Relaxed structures: P63/mmc Mg(0001) on Cmcm BaPd(010)

14 cells of Mg(0001) on 6 of BaPd(010), with [11-20] along [10-1]; the film is strained by +2.7% and −1.1% in the plane and −0.3% along its normal. The learned potential PET-MAD placed the film on the substrate, for up to three pairs of terminations. DFT then relaxed up to 6 Å on each side of the interface, with the rest of the substrate held and the rest of the film rigid, and the same atoms of each slab alone.

The interface (Ba24Mg70Pd24), relaxed in r2SCAN+rVV10:
118
Lattice="4.3947 4.611 0 -13.1841 13.8329 0 0 0 35.84" pbc="T T F"
Ba -2.197 5.771 6.57
Ba 2.198 5.771 6.57
Ba -6.592 10.382 6.57
Ba -2.197 10.382 6.57
Ba -10.986 14.993 6.57
Ba -6.592 14.993 6.57
Pd -0.003 3.467 7.55
Pd -4.398 8.078 7.55
Pd -0.003 8.078 7.55
Pd -8.793 12.689 7.55
Pd -4.398 12.689 7.55
Pd -8.793 17.3 7.55
Pd 0.003 1.16 9.05
Pd -4.391 5.771 9.05
Pd 0.003 5.771 9.05
Pd -8.786 10.382 9.05
Pd -4.392 10.382 9.05
Pd -8.786 14.993 9.05
Ba -2.2 3.462 9.889
Ba 2.195 3.462 9.889
Ba -6.594 8.073 9.889
Ba -2.2 8.073 9.889
Ba -10.989 12.684 9.889
Ba -6.594 12.684 9.889
Ba -4.42 5.809 12.402
Ba 0.07 5.762 12.372
Ba -8.79 10.353 12.403
Ba -4.389 10.368 12.446
Ba -8.843 14.997 12.432
Ba 0.009 1.146 12.537
Pd -2.157 3.379 13.203
Pd -6.609 12.649 13.214
Pd 2.191 3.468 13.341
Pd -6.595 7.925 13.338
Pd -2.191 8.256 13.26
Pd -11.001 12.762 13.286
Pd -2.18 5.818 14.47
Pd -6.599 14.974 14.622
Pd -6.598 10.325 14.665
Pd 2.319 5.823 15.065
Pd -11.142 14.954 15.064
Pd -2.118 10.372 15.173
Ba 0.074 8.059 15.588
Ba 0.003 3.722 15.705
Ba -8.824 12.648 15.729
Ba -8.855 17.09 15.747
Ba -4.347 8.094 15.763
Ba -4.398 12.664 15.754
Mg -11.549 14.955 17.821
Mg 2.421 6.074 17.876
Mg -1.742 10.055 18.027
Mg -2.769 4.549 18.903
Mg -0.644 6.903 18.999
Mg -4.685 10.628 19.024
Mg -7.75 11.312 19.03
Mg -10.926 12.068 19.003
Mg -6.845 8.325 19.066
Mg -5.617 13.679 19.068
Mg -8.673 14.336 19.069
Mg 0.318 3.743 19.205
Mg -3.726 7.572 19.183
Mg -9.709 17.244 19.174
Mg -0.354 0.762 21.406
Mg 0.9 5.905 21.49
Mg -0.152 8.862 21.492
Mg -2.304 6.516 21.642
Mg -5.479 7.193 21.646
Mg -3.236 9.511 21.566
Mg -6.39 10.161 21.633
Mg -9.534 10.865 21.62
Mg -4.207 12.472 21.634
Mg -7.337 13.145 21.646
Mg -10.475 13.867 21.568
Mg 1.829 2.975 21.717
Mg -1.399 3.618 21.67
Mg -8.242 16.153 21.651
Mg 0.38 4.114 24.212
Mg -2.759 4.773 24.212
Mg 2.577 6.42 24.212
Mg -0.562 7.079 24.212
Mg -3.701 7.737 24.212
Mg -6.84 8.396 24.212
Mg -1.504 10.043 24.212
Mg -4.643 10.701 24.212
Mg -7.782 11.36 24.212
Mg -10.921 12.019 24.212
Mg -5.585 13.666 24.212
Mg -8.724 14.324 24.212
Mg -11.863 14.983 24.212
Mg -9.665 17.289 24.212
Mg -0.419 0.622 26.798
Mg 1.778 2.928 26.798
Mg -1.361 3.586 26.798
Mg 0.836 5.892 26.798
Mg -2.303 6.55 26.798
Mg -5.442 7.209 26.798
Mg -0.105 8.856 26.798
Mg -3.244 9.515 26.798
Mg -6.383 10.173 26.798
Mg -9.523 10.832 26.798
Mg -4.186 12.479 26.798
Mg -7.325 13.138 26.798
Mg -10.464 13.796 26.798
Mg -8.267 16.102 26.798
Mg 0.381 4.115 29.403
Mg -2.758 4.774 29.403
Mg 2.578 6.42 29.403
Mg -0.561 7.079 29.403
Mg -3.7 7.738 29.403
Mg -6.839 8.396 29.403
Mg -1.502 10.043 29.403
Mg -4.642 10.702 29.403
Mg -7.781 11.361 29.403
Mg -10.92 12.019 29.403
Mg -5.583 13.666 29.403
Mg -8.722 14.325 29.403
Mg -11.861 14.983 29.403
Mg -9.664 17.289 29.403

The strained slab of P63/mmc Mg(0001) alone (Mg70), relaxed in r2SCAN+rVV10:
70
Lattice="4.3947 4.611 0 -13.1841 13.8329 0 0 0 24" pbc="T T F"
Mg 0.384 4.125 6.819
Mg -2.756 4.785 6.814
Mg 2.582 6.432 6.813
Mg -0.559 7.09 6.814
Mg -3.7 7.746 6.818
Mg -6.839 8.408 6.815
Mg -1.503 10.054 6.816
Mg -4.64 10.712 6.816
Mg -7.778 11.37 6.816
Mg -10.917 12.031 6.816
Mg -5.582 13.678 6.817
Mg -8.719 14.336 6.817
Mg -11.858 14.995 6.809
Mg -9.66 17.301 6.815
Mg -0.408 0.642 9.418
Mg 1.79 2.945 9.42
Mg -1.353 3.605 9.42
Mg 0.847 5.91 9.417
Mg -2.291 6.569 9.419
Mg -5.436 7.227 9.419
Mg -0.094 8.877 9.419
Mg -3.235 9.531 9.419
Mg -6.375 10.191 9.419
Mg -9.514 10.851 9.418
Mg -4.178 12.496 9.418
Mg -7.316 13.154 9.419
Mg -10.459 13.816 9.418
Mg -8.258 16.12 9.42
Mg 0.38 4.123 11.999
Mg -2.759 4.782 11.999
Mg 2.578 6.429 11.999
Mg -0.561 7.088 11.999
Mg -3.7 7.746 11.999
Mg -6.839 8.405 11.999
Mg -1.503 10.052 11.999
Mg -4.642 10.71 11.999
Mg -7.781 11.369 11.999
Mg -10.92 12.028 11.999
Mg -5.584 13.675 11.999
Mg -8.723 14.333 11.999
Mg -11.862 14.992 11.999
Mg -9.665 17.298 11.999
Mg -0.418 0.631 14.585
Mg 1.779 2.937 14.585
Mg -1.36 3.595 14.585
Mg 0.837 5.901 14.585
Mg -2.302 6.559 14.585
Mg -5.441 7.218 14.585
Mg -0.105 8.865 14.585
Mg -3.244 9.524 14.585
Mg -6.383 10.182 14.585
Mg -9.522 10.841 14.585
Mg -4.185 12.488 14.585
Mg -7.324 13.147 14.585
Mg -10.463 13.805 14.585
Mg -8.266 16.111 14.585
Mg 0.382 4.124 17.191
Mg -2.757 4.782 17.191
Mg 2.579 6.429 17.191
Mg -0.56 7.088 17.191
Mg -3.699 7.747 17.191
Mg -6.838 8.405 17.191
Mg -1.502 10.052 17.191
Mg -4.641 10.711 17.191
Mg -7.78 11.37 17.191
Mg -10.919 12.028 17.191
Mg -5.582 13.675 17.191
Mg -8.722 14.334 17.191
Mg -11.861 14.992 17.191
Mg -9.663 17.298 17.191
